Relaxed structures: FrHPo

Films of FrHPo with (010) faces were cut to different thicknesses. Each has the bulk's composition, and bare surfaces. Indices refer to the conventional cell of the ordered crystal (Amm2). The in-plane lattice was held at the bulk's, and all atoms relaxed.

FrHPo (Amm2), relaxed in PBEsol:
{"group": "Amm2", "cell": {"a": 6.494, "b": 6.243, "c": 10.967}, "sites": [["Fr", "2a", 0, 0, 0.003], ["Fr", "2b", 0.5, 0, 0.339], ["H", "4d", 0, 0.062, 0.2964], ["Po", "4c", 0.25, 0, 0.6717]]}

FrHPo (Amm2), relaxed in HISS:
{"group": "Amm2", "cell": {"a": 6.506, "b": 6.381, "c": 11.157}, "sites": [["Fr", "2a", 0, 0, 0.0026], ["Fr", "2b", 0.5, 0, 0.3382], ["H", "4d", 0, 0.0586, 0.298], ["Po", "4c", 0.2502, 0, 0.6707]]}

FrHPo (Amm2), relaxed in HSE06:
{"group": "Amm2", "cell": {"a": 6.535, "b": 6.411, "c": 11.224}, "sites": [["Fr", "2a", 0, 0, 0.0025], ["Fr", "2b", 0.5, 0, 0.3382], ["H", "4d", 0, 0.0587, 0.2981], ["Po", "4c", 0.2502, 0, 0.6707]]}

The (010) surface of FrHPo (Amm2), 6.2 Å film, relaxed in r2SCAN:
12
Lattice="11.183 0 0 0 6.6114 0 0 0 16.8964" pbc="T T F"
H 9.006 0 5.2
H 8.74 0 5.901
Fr 4.971 0 6.328
Fr 10.084 3.306 6.417
Po 1.93 1.56 8.097
Po 1.93 5.052 8.097
Po 7.522 1.56 8.799
Po 7.522 5.052 8.799
Fr 4.492 3.306 10.479
Fr 10.563 0 10.568
H 3.148 0 10.996
H 3.415 0 11.697

The (010) surface of FrHPo (Amm2), 6.2 Å film, relaxed in PBEsol:
12
Lattice="10.9657 0 0 0 6.4932 0 0 0 16.8964" pbc="T T F"
H 8.845 0 5.404
H 8.548 0 6.115
Fr 4.877 0 6.403
Fr 9.881 3.247 6.396
Po 1.899 1.618 8.107
Po 1.899 4.876 8.107
Po 7.381 1.618 8.789
Po 7.381 4.876 8.789
Fr 10.36 0 10.493
Fr 4.398 3.247 10.5
H 3.066 0 10.781
H 3.363 0 11.493

The (010) surface of FrHPo (Amm2), 6.2 Å film, relaxed in HISS:
12
Lattice="11.1577 0 0 0 6.5067 0 0 0 16.8964" pbc="T T F"
H 8.969 0 5.128
H 8.699 0 5.824
Fr 4.908 0 6.321
Fr 10.132 3.253 6.467
Po 1.935 1.478 8.186
Po 1.935 5.029 8.186
Po 7.514 1.478 8.71
Po 7.514 5.029 8.71
Fr 4.553 3.253 10.43
Fr 10.487 0 10.575
H 3.121 0 11.072
H 3.39 0 11.768

The (010) surface of FrHPo (Amm2), 6.2 Å film, relaxed in HSE06:
12
Lattice="11.2217 0 0 0 6.5346 0 0 0 16.8964" pbc="T T F"
H 8.977 0 4.928
H 8.72 0 5.634
Fr 4.873 0 6.316
Fr 10.286 3.267 6.452
Po 1.966 1.488 8.303
Po 1.966 5.046 8.303
Po 7.577 1.488 8.594
Po 7.577 5.046 8.594
Fr 4.675 3.267 10.444
Fr 10.484 0 10.581
H 3.11 0 11.262
H 3.366 0 11.968

The (010) surface of FrHPo (Amm2), 9.4 Å film, relaxed in r2SCAN:
18
Lattice="11.183 0 0 0 6.6114 0 0 0 20.0185" pbc="T T F"
H 9.81 0 6.736
Po 1.752 1.562 6.832
Po 1.752 5.049 6.832
Fr 5.256 0 6.918
Fr 9.495 3.306 6.9
H 9.126 0 7.05
H 3.177 0 9.633
Fr 11.086 0 10.009
Po 7.332 1.741 10.009
Fr 3.495 3.306 10.009
Po 7.332 4.87 10.009
H 3.177 0 10.386
H 9.126 0 12.969
Fr 5.256 0 13.101
Fr 9.495 3.306 13.119
Po 1.752 1.562 13.186
Po 1.752 5.049 13.186
H 9.81 0 13.283

The (010) surface of FrHPo (Amm2), 9.4 Å film, relaxed in PBEsol:
18
Lattice="10.9657 0 0 0 6.4932 0 0 0 20.0185" pbc="T T F"
H 9.727 0 6.896
Po 1.702 1.62 6.902
Po 1.702 4.873 6.902
Fr 5.114 0 6.983
Fr 9.259 3.247 6.981
H 9.015 0 7.202
H 3.053 0 9.621
Fr 10.884 0 10.009
Po 7.182 1.625 10.009
Fr 3.454 3.247 10.009
Po 7.182 4.868 10.009
H 3.053 0 10.398
H 9.015 0 12.816
Fr 5.114 0 13.035
Fr 9.259 3.247 13.037
H 9.727 0 13.122
Po 1.702 1.62 13.116
Po 1.702 4.873 13.116

The (010) surface of FrHPo (Amm2), 9.4 Å film, relaxed in HISS:
18
Lattice="11.1577 0 0 0 6.5067 0 0 0 20.0185" pbc="T T F"
H 9.708 0 6.756
Po 1.77 1.474 6.86
Po 1.77 5.032 6.86
Fr 5.319 0 6.994
Fr 9.47 3.253 7.022
H 9.067 0 7.144
H 3.127 0 9.635
Fr 11.031 0 10.009
Po 7.337 1.632 10.009
Fr 3.567 3.253 10.009
Po 7.337 4.875 10.009
H 3.127 0 10.384
H 9.067 0 12.874
Fr 5.319 0 13.024
Fr 9.47 3.253 12.996
Po 1.77 1.474 13.158
Po 1.77 5.032 13.158
H 9.708 0 13.263

The (010) surface of FrHPo (Amm2), 9.4 Å film, relaxed in HSE06:
18
Lattice="11.2217 0 0 0 6.5346 0 0 0 20.0185" pbc="T T F"
H 9.761 0 6.715
Po 1.782 1.484 6.845
Po 1.782 5.051 6.845
Fr 5.342 0 6.992
Fr 9.53 3.267 7.023
H 9.114 0 7.103
H 3.146 0 9.632
Fr 11.097 0 10.009
Po 7.382 1.638 10.009
Fr 3.588 3.267 10.009
Po 7.382 4.896 10.009
H 3.146 0 10.387
H 9.114 0 12.916
Fr 5.342 0 13.026
Fr 9.53 3.267 12.995
Po 1.782 1.484 13.173
Po 1.782 5.051 13.173
H 9.761 0 13.304

The (010) surface of FrHPo (Amm2), 12.5 Å film, relaxed in r2SCAN:
24
Lattice="11.183 0 0 0 6.6114 0 0 0 23.1406" pbc="T T F"
Fr 5.273 0 6.642
H 9.895 0 6.716
Fr 9.564 3.306 6.711
H 9.213 0 7.033
Po 1.808 1.57 7.07
Po 1.808 5.041 7.07
Po 7.35 1.654 9.651
Po 7.35 4.958 9.651
H 3.174 0 9.82
Fr 11.078 0 10.182
Fr 3.617 3.306 10.185
H 3.194 0 10.571
H 8.785 0 12.57
Fr 5.486 0 12.959
Fr 9.209 3.306 12.955
H 8.765 0 13.321
Po 1.758 1.654 13.49
Po 1.758 4.958 13.49
H 3.622 0 16.107
Po 7.399 1.57 16.07
Po 7.399 5.041 16.07
H 4.303 0 16.425
Fr 3.972 3.306 16.429
Fr 10.865 0 16.498

The (010) surface of FrHPo (Amm2), 12.5 Å film, relaxed in PBEsol:
24
Lattice="10.9657 0 0 0 6.4932 0 0 0 23.1406" pbc="T T F"
Fr 5.144 0 6.774
Fr 9.345 3.247 6.806
H 9.805 0 6.991
Po 1.769 1.623 7.191
Po 1.769 4.871 7.191
H 9.101 0 7.317
Po 7.21 1.622 9.694
Po 7.21 4.871 9.694
H 3.048 0 9.836
Fr 10.86 0 10.219
Fr 3.564 3.247 10.248
H 3.072 0 10.611
H 8.555 0 12.529
Fr 5.377 0 12.922
Fr 9.047 3.247 12.892
H 8.531 0 13.304
Po 1.727 1.622 13.447
Po 1.727 4.871 13.447
H 3.618 0 15.824
Po 7.252 1.623 15.95
Po 7.252 4.871 15.95
H 4.322 0 16.149
Fr 3.863 3.247 16.335
Fr 10.627 0 16.367

The (010) surface of FrHPo (Amm2), 12.5 Å film, relaxed in HISS:
24
Lattice="11.1577 0 0 0 6.5067 0 0 0 23.1406" pbc="T T F"
H 9.782 0 6.734
Fr 5.35 0 6.786
Fr 9.531 3.253 6.876
H 9.141 0 7.123
Po 1.821 1.471 7.052
Po 1.821 5.035 7.052
Po 7.357 1.63 9.732
Po 7.357 4.877 9.732
H 3.217 0 9.94
Fr 11.041 0 10.218
Fr 3.653 3.253 10.185
H 3.085 0 10.677
H 8.664 0 12.464
Fr 5.462 0 12.923
Fr 9.232 3.253 12.956
H 8.796 0 13.2
Po 1.778 1.63 13.409
Po 1.778 4.877 13.409
H 3.562 0 16.018
Po 7.4 1.471 16.089
Po 7.4 5.035 16.089
Fr 3.953 3.253 16.264
H 4.203 0 16.406
Fr 10.929 0 16.355

The (010) surface of FrHPo (Amm2), 12.5 Å film, relaxed in HSE06:
24
Lattice="11.2217 0 0 0 6.5346 0 0 0 23.1406" pbc="T T F"
H 9.848 0 6.705
Fr 5.375 0 6.783
Fr 9.588 3.267 6.869
Po 1.832 1.48 7.022
Po 1.832 5.054 7.022
H 9.197 0 7.086
Po 7.4 1.636 9.727
Po 7.4 4.898 9.727
H 3.222 0 9.915
Fr 11.105 0 10.203
Fr 3.674 3.267 10.176
H 3.103 0 10.66
H 8.714 0 12.48
Fr 5.495 0 12.938
Fr 9.285 3.267 12.965
H 8.833 0 13.225
Po 1.789 1.636 13.413
Po 1.789 4.898 13.413
H 3.586 0 16.054
Po 7.443 1.48 16.119
Po 7.443 5.054 16.119
Fr 3.977 3.267 16.271
H 4.237 0 16.436
Fr 10.986 0 16.358
